Relaxed surfaces of SrAu2SnSe4 (I222)

Miller indices refer to the conventional cell with roughly a = 6.9 Å, b = 8.0 Å, c = 8.6 Å. A slab's termination, or an adsorbate's site, needn't be the most stable one. Unless it was free, the lattice is the bulk crystal's, which may come from another functional.

A (001) slab (6 Au, 12 Se, 3 Sn and 3 Sr atoms), relaxed in r2SCAN+rVV10 with the first 8 atoms held:
24
Lattice="6.82 0 0 0 7.8276 0 0 0 26.7686" pbc="T T F"
Se 4.868 1.53 11.88
Se 1.952 6.298 11.88
Sn 3.41 0 13.384
Au 0 1.518 13.384
Sr 3.41 3.914 13.384
Au 0 6.309 13.384
Se 1.952 1.53 14.888
Se 4.868 6.298 14.888
Se 5.533 2.169 7.776
Se 1.287 5.659 7.776
Au 3.505 2.398 9.113
Sn 0 3.914 9.122
Au 3.315 5.429 9.113
Sr 0 0 9.735
Se 1.597 2.551 10.635
Se 5.223 5.277 10.635
Se 5.223 2.551 16.133
Se 1.597 5.277 16.133
Sr 0 0 17.034
Sn 0 3.914 17.646
Au 3.315 2.398 17.656
Au 3.505 5.429 17.656
Se 1.287 2.169 18.993
Se 5.533 5.659 18.993

A (011) slab (12 Au, 24 Se, 6 Sn and 6 Sr atoms), relaxed in r2SCAN+rVV10 with the first 22 atoms held:
48
Lattice="6.6649 0 0 -0.3138 11.7195 0 0 0 32.5422" pbc="T T F"
Se 1.668 3.265 12.702
Se 4.844 9.125 12.702
Sr 5.244 3.123 13.414
Sr 1.754 8.982 13.414
Se 3.647 0.474 14.126
Se 0.157 6.334 14.126
Au 2.092 5.215 15.163
Au 5.268 11.074 15.163
Se 4.041 4.104 16.182
Se 0.552 9.963 16.182
Sn 2.946 1.754 16.271
Sn 6.121 7.614 16.271
Se 0.358 1.91 16.36
Se 3.533 7.77 16.36
Au 0.309 4.153 17.379
Au 3.485 10.013 17.379
Se 3.737 0.528 18.416
Se 0.247 6.387 18.416
Sr 0.647 0.385 19.128
Sr 3.823 6.245 19.128
Se 2.226 3.597 19.84
Se 5.401 9.456 19.84
Se 1.554 3.38 8.368
Se 5.052 9.617 8.365
Sr 0.629 0.468 8.653
Au 3.392 2.213 9.457
Au -0.017 8.101 9.459
Se 1.835 6.936 10.528
Sn 0.895 4.584 10.57
Sn 4.216 10.44 10.614
Se 5.242 1.196 10.706
Se 5.004 4.685 10.683
Se 1.635 10.502 10.754
Au 4.869 6.949 11.587
Au 1.775 1.025 11.743
Au 0.618 8.254 20.824
Au 4.179 2.54 20.871
Se 2.54 7.074 21.803
Se 6.069 1.344 21.855
Sn 4.613 10.801 21.897
Se 2.077 11.185 21.878
Sn 1.404 4.698 22.036
Se 5.564 5.182 21.977
Au 2.427 1.585 23.096
Au 5.43 7.354 23.066
Sr 1.5 9.004 23.827
Se 5.016 9.532 24.141
Se 2.272 3.741 24.176

A (011) slab (12 Au, 24 Se, 6 Sn and 6 Sr atoms), relaxed in r2SCAN+rVV10 with the first 26 atoms held:
48
Lattice="6.82 0 0 0 11.4529 0 0 0 32.5422" pbc="T T F"
Au 3.41 4.466 12.306
Au 0 10.192 12.306
Se 5.362 5.572 13.325
Se 1.952 11.298 13.325
Sn 0 3.428 13.414
Sn 3.41 9.155 13.414
Se 5.362 1.285 13.503
Se 1.952 7.011 13.503
Au 3.41 2.39 14.522
Au 0 8.117 14.522
Se 1.458 3.481 15.559
Se 4.868 9.207 15.559
Sr 0 0.753 16.271
Sr 3.41 6.48 16.271
Se 4.868 3.752 16.983
Se 1.458 9.479 16.983
Au 0 4.843 18.02
Au 3.41 10.569 18.02
Se 5.362 0.222 19.039
Se 1.952 5.948 19.039
Sn 3.41 3.805 19.128
Sn 0 9.531 19.128
Se 1.952 1.661 19.217
Se 5.362 7.388 19.217
Au 0 2.767 20.236
Au 3.41 8.494 20.236
Se 3.305 1.674 7.871
Se 5.48 6.657 8.113
Sn 6.063 9.186 8.179
Au 0.912 2.023 8.684
Au 3.355 7.683 8.768
Se 5.253 2.427 9.29
Se 1.541 9.061 9.611
Sr 3.313 0.398 10.593
Sr 0.204 6.501 10.797
Se 1.424 3.473 11.266
Se 4.895 9.124 11.3
Se 1.485 9.562 21.242
Se 4.834 3.76 21.276
Sr 3.614 0.732 21.745
Sr 6.723 6.835 21.949
Se 4.951 9.625 22.931
Se 1.843 4.806 23.252
Au 6.765 11.003 23.775
Au 4.322 5.21 23.858
Se 2.07 0.576 24.429
Sn 2.653 9.5 24.363
Se 6.715 5.559 24.671

A (001) slab (10 Au, 20 Se, 5 Sn and 5 Sr atoms), relaxed in r2SCAN+rVV10 with the first 12 atoms held:
40
Lattice="6.82 0 0 0 7.8276 0 0 0 35.1291" pbc="T T F"
Se 1.952 1.53 14.888
Se 4.868 6.298 14.888
Se 5.362 2.384 16.061
Se 1.458 5.444 16.061
Sr 0 0 17.565
Au 3.41 2.395 17.565
Sn 0 3.914 17.565
Au 3.41 5.432 17.565
Se 1.458 2.384 19.069
Se 5.362 5.444 19.069
Se 4.868 1.53 20.241
Se 1.952 6.298 20.241
Se 5.545 2.153 7.829
Se 1.275 5.674 7.829
Au 3.511 2.393 9.155
Sn 0 3.914 9.165
Au 3.309 5.435 9.155
Sr 0 0 9.817
Se 1.605 2.56 10.678
Se 5.214 5.268 10.678
Se 4.861 1.504 11.968
Se 1.959 6.324 11.968
Sr 3.41 3.914 13.339
Au 0.017 1.495 13.397
Au 6.803 6.333 13.397
Sn 3.41 0 13.452
Sn 3.41 0 21.677
Au 6.803 1.495 21.732
Au 0.017 6.333 21.732
Sr 3.41 3.914 21.79
Se 1.959 1.504 23.162
Se 4.861 6.324 23.162
Se 5.214 2.56 24.451
Se 1.605 5.268 24.451
Sr 0 0 25.312
Au 3.309 2.393 25.974
Sn 0 3.914 25.964
Au 3.511 5.435 25.974
Se 1.275 2.153 27.3
Se 5.545 5.674 27.3
